Relaxed structures from a DFT study of the midpoint of the slip by 1/6[11-2] on (111) in a random fcc Cu0.25Au0.75 alloy

They can include metastable forms and reference structures, such as a clean host or a free molecule. Learned potentials proposed many of the starting structures, and made any amorphous part.

The alloy (54 Au and 18 Cu atoms), relaxed in r2SCAN with the slip held at 50% of its length:
72
Lattice="8.5205 -4.9193 0 0 9.8387 0 -0.71 0.4099 13.9846" pbc="T T T"
Au 6.422 1.447 1.249
Au 0.793 6.072 1.197
Au 2.072 8.569 1.188
Au 7.806 -1.19 1.251
Au 0.673 1.24 1.308
Au 3.553 1.219 1.263
Cu 7.775 3.731 1.335
Au 6.319 6.07 1.329
Au 4.891 -1.298 1.394
Cu 2.072 3.651 1.404
Au 4.717 3.741 1.366
Cu 3.547 6.165 1.451
Cu 3.546 -0.4 3.611
Au 6.316 -0.351 3.6
Cu 4.952 2.013 3.59
Au 2.269 2.077 3.582
Au 7.775 2.089 3.583
Au 0.788 4.531 3.586
Cu 3.51 4.559 3.611
Au 2.201 7.041 3.593
Au 0.685 9.438 3.575
Au 7.745 -2.829 3.679
Au 6.193 4.43 3.682
Au 4.923 6.963 3.85
Au 3.671 2.974 5.84
Au 2.194 0.35 5.861
Au 4.96 0.356 5.866
Au 0.73 2.872 5.947
Au 2.268 5.395 5.891
Cu 6.389 -2.059 5.983
Cu 3.592 -2.035 5.962
Au 7.804 0.391 5.995
Au 6.421 2.845 6.034
Au 7.75 5.336 5.96
Cu 5.015 5.378 6.008
Au 0.721 7.746 6.002
Au 5.017 -1.207 8.174
Au 3.59 6.153 8.186
Au 2.113 8.561 8.209
Au 6.454 -3.72 8.265
Au 7.817 -1.135 8.273
Au 0.775 1.219 8.288
Au 3.646 1.295 8.275
Cu 6.482 1.282 8.306
Cu 7.823 3.586 8.283
Au 2.143 3.742 8.298
Au 5.129 3.689 8.337
Cu 0.637 6.189 8.294
Cu 7.778 2.057 10.423
Au 3.542 -0.367 10.544
Au 2.105 6.939 10.516
Au 0.549 9.331 10.491
Au 7.877 -2.893 10.619
Au 6.428 -0.293 10.585
Cu 2.144 2.067 10.562
Cu 6.413 4.486 10.608
Au 4.995 6.905 10.586
Au 5.094 2.147 10.676
Au 3.503 4.412 10.677
Au 0.685 4.594 10.656
Au 0.507 7.613 12.728
Au 2.123 0.492 12.762
Au 6.386 -2.054 12.893
Cu 7.765 0.363 12.872
Cu 3.568 2.826 12.898
Cu 6.402 2.839 12.867
Au 0.779 2.93 12.947
Au 5.003 5.124 12.898
Au 5.01 0.496 12.963
Au 7.765 5.181 12.96
Au 3.483 7.768 12.962
Au 2.152 5.306 13.197

The alloy (54 Au and 18 Cu atoms), relaxed in r2SCAN with the slip held at 50% of its length:
72
Lattice="8.5205 -4.9193 0 0 9.8387 0 0 -0.8199 13.9881" pbc="T T T"
Au 8.516 -1.648 1.191
Au 4.248 0.898 1.212
Au 7.123 0.99 1.197
Cu 2.832 3.268 1.197
Cu 8.469 3.298 1.194
Au 5.485 3.363 1.208
Au 1.423 5.673 1.22
Cu 4.249 5.751 1.236
Au 2.807 8.117 1.248
Au 5.599 -1.652 1.292
Au 1.395 0.759 1.258
Au 7.015 5.68 1.261
Au 1.551 3.32 3.513
Au 1.318 8.253 3.544
Cu 4.257 -1.627 3.631
Au 7.044 -1.6 3.63
Au 2.969 0.825 3.622
Cu 5.669 0.752 3.589
Au 8.472 0.831 3.638
Au 6.896 3.186 3.608
Cu 4.235 3.308 3.562
Au 2.924 5.861 3.561
Au 8.456 -4.045 3.675
Au 5.633 5.737 3.785
Au 4.393 1.752 5.825
Au 2.983 4.159 5.842
Au 2.887 -0.895 5.872
Au 5.662 -0.86 5.872
Au 1.427 1.641 5.94
Cu 4.306 6.572 5.926
Cu 7.082 -3.286 5.963
Au 7.142 1.622 6.028
Au 0.006 4.077 6.003
Au 8.455 4.1 5.951
Cu 5.727 4.157 5.96
Au 1.447 6.51 6.012
Au 5.718 -2.435 8.161
Au 4.285 4.925 8.151
Au 7.156 4.897 8.234
Au 2.823 7.328 8.229
Au 8.518 -2.375 8.262
Au 1.489 -0.026 8.299
Au 4.362 0.07 8.274
Cu 7.211 0.065 8.308
Au 2.846 2.503 8.26
Au 5.843 2.466 8.303
Cu 1.352 4.956 8.301
Cu 0.024 7.281 8.298
Au 4.239 -1.574 10.549
Cu 8.507 0.822 10.461
Au 2.782 5.707 10.536
Au 5.696 5.701 10.546
Au 1.266 8.083 10.529
Au 7.137 -1.514 10.57
Au 0.05 0.783 10.597
Cu 2.861 0.82 10.58
Au 4.226 3.18 10.603
Au 1.383 3.337 10.623
Cu 7.134 3.262 10.571
Au 5.831 0.94 10.658
Au 2.839 -0.799 12.82
Au 5.698 3.969 12.827
Au 7.113 -3.25 12.881
Cu 8.481 -0.875 12.905
Au 5.738 -0.705 12.913
Au 1.516 1.634 12.899
Cu 4.255 1.607 12.88
Cu 7.061 1.642 12.913
Au 8.467 3.967 12.921
Au 1.174 6.378 12.851
Au 4.227 6.529 12.911
Au 2.894 4.03 13.014

The alloy (54 Au and 18 Cu atoms), relaxed in r2SCAN with the slip held at 50% of its length:
72
Lattice="8.5205 -4.9193 0 0 9.8387 0 0.71 0.4099 13.9868" pbc="T T T"
Au 7.148 0.966 1.122
Au 2.745 8.21 1.149
Au 8.497 -1.612 1.191
Au 4.258 0.832 1.202
Au 1.385 0.86 1.242
Cu 2.846 3.293 1.226
Au 5.524 3.297 1.236
Cu 8.482 3.311 1.236
Au 1.433 5.714 1.163
Cu 4.237 5.694 1.222
Au 5.575 -1.728 1.282
Au 7.031 5.66 1.29
Cu 5.692 1.575 3.436
Cu 4.201 4.172 3.39
Au 2.892 6.586 3.431
Cu 4.248 -0.833 3.502
Au 6.983 -0.793 3.541
Au 3.031 1.738 3.49
Au 8.456 1.683 3.508
Au 1.475 4.111 3.488
Au 1.44 9.058 3.53
Au 6.916 4.029 3.637
Au 8.466 -3.238 3.661
Au 5.623 6.552 3.756
Au 5.02 2.921 5.663
Au 3.613 0.32 5.81
Au 3.716 5.379 5.804
Au 6.402 0.405 5.899
Au 2.087 2.851 5.904
Cu 5.04 -1.999 5.958
Cu 7.752 -2.049 5.953
Au 0.67 0.392 5.994
Au 7.846 2.872 6.045
Au 0.718 5.336 5.974
Cu 6.47 5.383 6.012
Au 2.182 7.737 5.961
Au 4.983 6.158 8.149
Au 3.52 -1.273 8.209
Au 6.429 -1.209 8.169
Au 3.575 3.732 8.209
Au 0.716 3.774 8.231
Au 7.869 -3.714 8.258
Au 2.212 1.219 8.293
Au 5.066 1.311 8.251
Cu 7.918 1.284 8.297
Au 6.539 3.699 8.307
Cu 2.066 6.182 8.274
Cu 0.733 8.493 8.289
Cu 0.693 6.967 10.443
Au 1.963 -0.516 10.511
Au 4.948 -0.344 10.524
Au 3.488 6.943 10.512
Au 6.405 -2.913 10.556
Au 7.857 -0.295 10.558
Au 0.762 2.023 10.598
Cu 3.575 2.066 10.561
Au 6.536 2.155 10.647
Au 4.943 4.408 10.599
Cu 7.835 4.488 10.589
Au 2.104 4.565 10.589
Au 3.548 0.461 12.777
Au 1.88 7.62 12.811
Au 4.928 -2.086 12.89
Au 7.822 -2.037 12.892
Au 6.439 0.496 12.895
Cu 4.978 2.837 12.887
Au 2.222 2.888 12.892
Cu 7.768 2.87 12.888
Au 6.407 5.187 12.855
Cu 0.68 5.273 12.868
Au 0.658 10.12 12.93
Au 3.611 5.256 12.989

The alloy (54 Au and 18 Cu atoms), relaxed in r2SCAN with the slip held at 50% of its length:
72
Lattice="8.5205 -4.9193 0 0 9.8387 0 -0.71 0.4099 13.9798" pbc="T T T"
Au 7.157 0.982 1.095
Au 1.379 0.845 1.211
Au 4.263 0.837 1.19
Au -0.014 3.314 1.164
Cu 2.849 3.277 1.206
Au 5.517 3.304 1.238
Au 1.459 5.715 1.184
Cu 4.22 5.69 1.244
Cu -0.044 8.227 1.227
Au 2.752 8.206 1.163
Au 5.566 -1.717 1.257
Au 7.016 5.657 1.27
Cu 5.675 1.612 3.444
Au 1.521 4.088 3.447
Cu 4.235 4.15 3.43
Cu 4.257 -0.788 3.517
Au 7.012 -0.752 3.461
Au 2.969 1.662 3.466
Au -0.064 6.607 3.493
Au 2.93 6.641 3.483
Au 1.363 9.046 3.521
Au -0.064 1.662 3.603
Au 6.906 3.998 3.661
Au 5.642 6.554 3.681
Au 4.418 2.533 5.667
Au 3.007 4.943 5.723
Cu 4.324 -2.448 5.813
Cu 7.056 -2.406 5.821
Au 2.904 -0.073 5.795
Au 5.697 -0.045 5.774
Au 1.442 2.428 5.848
Au 0.045 4.884 5.819
Cu 5.651 5 5.842
Au 1.465 7.325 5.874
Au -0.17 9.893 5.998
Au 7.156 2.433 6.127
Au 6.503 -3.725 8.083
Au 3.579 6.159 8.123
Au 4.974 -1.217 8.16
Au 7.786 -1.14 8.177
Au 3.671 1.302 8.203
Au 5.207 3.659 8.163
Au 2.144 3.761 8.222
Au 2.037 8.567 8.231
Au 0.82 1.258 8.341
Cu 0.582 6.196 8.258
Cu 6.479 1.237 8.359
Cu 7.845 3.598 8.38
Au 3.525 -0.332 10.512
Cu 7.8 2.038 10.485
Cu 6.408 4.503 10.514
Au 2.066 6.929 10.509
Au 4.991 6.91 10.505
Au 7.822 -2.908 10.57
Au 6.428 -0.314 10.558
Cu 2.175 2.083 10.572
Au 5.121 2.172 10.593
Au 3.544 4.42 10.551
Au 0.676 4.551 10.563
Au 0.556 9.334 10.555
Cu 7.789 0.352 12.845
Au 2.139 0.465 12.778
Cu 6.351 2.871 12.849
Au 4.98 5.179 12.828
Au 0.47 7.619 12.832
Au 6.39 -2.041 12.872
Au 5.02 0.514 12.869
Cu 3.563 2.844 12.856
Au 0.796 2.886 12.861
Au 7.744 5.198 12.921
Au 3.507 7.748 12.87
Au 2.191 5.25 12.976

The alloy (54 Au and 18 Cu atoms), relaxed in r2SCAN with the slip held at 50% of its length:
72
Lattice="8.5205 -4.9193 0 0 9.8387 0 0 -0.8199 13.993" pbc="T T T"
Au 2.769 -1.649 1.128
Au 7.134 0.978 1.079
Au 5.569 -1.724 1.244
Au 8.511 -1.592 1.161
Au 1.39 0.84 1.189
Au 4.259 0.829 1.19
Cu 2.842 3.289 1.226
Au 5.499 3.3 1.231
Cu 8.491 3.293 1.178
Au 1.442 5.736 1.154
Cu 4.228 5.695 1.239
Au 7.027 5.665 1.243
Au 1.389 -0.813 3.456
Cu 4.242 -0.808 3.493
Au 7 -0.761 3.458
Cu 5.656 1.621 3.474
Au 2.968 1.681 3.468
Au 8.456 1.674 3.456
Au 1.513 4.112 3.459
Cu 4.237 4.138 3.456
Au 2.938 6.613 3.468
Au 8.467 -3.234 3.564
Au 6.913 4.025 3.569
Au 5.647 -3.284 3.717
Au 5.657 -0.04 5.737
Au 4.376 2.553 5.739
Au 2.986 4.976 5.748
Au 8.484 -4.915 5.839
Cu 4.302 -2.437 5.822
Au 2.901 -0.048 5.762
Au 8.503 -0.025 5.84
Au 1.427 2.459 5.849
Cu 7.106 -2.465 5.85
Au 7.123 2.446 5.922
Cu 5.731 4.951 5.863
Au 1.441 7.335 5.851
Au 5.746 -1.613 8.033
Au 4.333 5.739 8.029
Au 7.156 -4.106 8.098
Au 2.817 -1.73 8.102
Au 2.861 3.348 8.145
Cu 1.336 5.82 8.113
Cu 0.009 8.133 8.12
Au 1.472 0.775 8.23
Au 4.305 0.816 8.242
Cu 7.199 0.878 8.158
Au 0.022 3.46 8.185
Au 5.849 3.216 8.284
Cu 0.023 5.701 10.39
Au 2.763 5.729 10.386
Au 1.253 8.098 10.417
Au 4.252 -1.491 10.467
Au 5.906 0.971 10.548
Au 5.67 5.694 10.525
Au 7.134 -1.561 10.587
Au 0.01 0.755 10.585
Cu 2.823 0.837 10.588
Au 4.222 3.163 10.605
Au 1.397 3.284 10.63
Cu 7.139 3.286 10.595
Au 2.834 -0.786 12.75
Cu 7.079 1.638 12.845
Au 1.206 6.377 12.752
Au 4.204 6.524 12.833
Au 7.094 -3.265 12.89
Cu 8.478 -0.859 12.861
Au 5.702 -0.692 12.854
Au 1.507 1.65 12.9
Cu 4.267 1.613 12.878
Au 8.48 3.948 12.902
Au 5.7 3.955 12.852
Au 2.91 4.024 12.999

The alloy (54 Au and 18 Cu atoms), relaxed in r2SCAN with the slip held at 50% of its length:
72
Lattice="8.5205 -4.9193 0 0 9.8387 0 0.71 0.4099 13.9942" pbc="T T T"
Au 7.175 1.04 1.028
Au 8.504 -1.599 1.116
Au 5.577 -1.743 1.234
Au 4.287 0.812 1.186
Au 1.396 0.855 1.169
Cu 2.818 3.252 1.196
Au 5.476 3.311 1.209
Cu 8.482 3.34 1.213
Au 1.467 5.697 1.198
Cu 4.211 5.686 1.245
Au 6.992 5.656 1.212
Au 2.776 8.19 1.154
Au 7.019 -0.751 3.417
Cu 5.672 1.617 3.44
Au 2.972 1.666 3.446
Cu 4.224 4.15 3.45
Au 8.458 -3.237 3.535
Cu 4.251 -0.818 3.475
Au 8.46 1.682 3.45
Au 1.514 4.092 3.466
Au 2.931 6.617 3.504
Au 1.383 9.033 3.463
Au 6.897 4.028 3.559
Au 5.643 6.562 3.71
Au 2.907 -0.065 5.749
Au 5.672 -0.052 5.698
Au 4.386 2.566 5.683
Cu 7.103 -2.46 5.829
Au 8.512 -0.021 5.838
Au 1.449 2.449 5.82
Au 8.462 4.932 5.827
Au 2.973 4.973 5.779
Cu 4.294 7.39 5.83
Au 7.137 2.436 5.904
Cu 5.714 4.985 5.874
Au 1.427 7.335 5.882
Au 5.715 -1.616 8.001
Au 8.531 -1.555 8.103
Au 4.375 0.883 8.125
Au 7.164 5.721 8.114
Au 4.281 5.753 8.076
Au 2.793 8.126 8.113
Au 1.497 0.78 8.182
Cu 7.219 0.894 8.168
Cu 8.533 3.186 8.169
Au 2.87 3.323 8.178
Au 5.817 3.298 8.172
Cu 1.351 5.781 8.171
Au 4.19 -0.779 10.396
Au 7.101 -0.72 10.387
Cu 8.505 1.61 10.361
Cu 2.895 1.661 10.404
Cu 7.106 4.085 10.397
Au 5.735 6.55 10.429
Au 1.209 8.87 10.441
Au 8.62 -3.301 10.478
Au 5.816 1.748 10.518
Au 1.375 4.178 10.477
Au 2.791 6.523 10.479
Au 4.287 4.041 10.586
Cu 7.762 2.82 12.602
Au 4.918 -2.086 12.85
Au 7.806 -2.032 12.832
Au 3.574 0.477 12.751
Au 2.198 2.879 12.791
Au 6.39 5.125 12.753
Cu 0.679 5.309 12.804
Au 6.477 0.489 12.864
Cu 4.993 2.838 12.92
Au 1.884 7.659 12.907
Au 0.664 10.145 12.914
Au 3.595 5.261 13.001
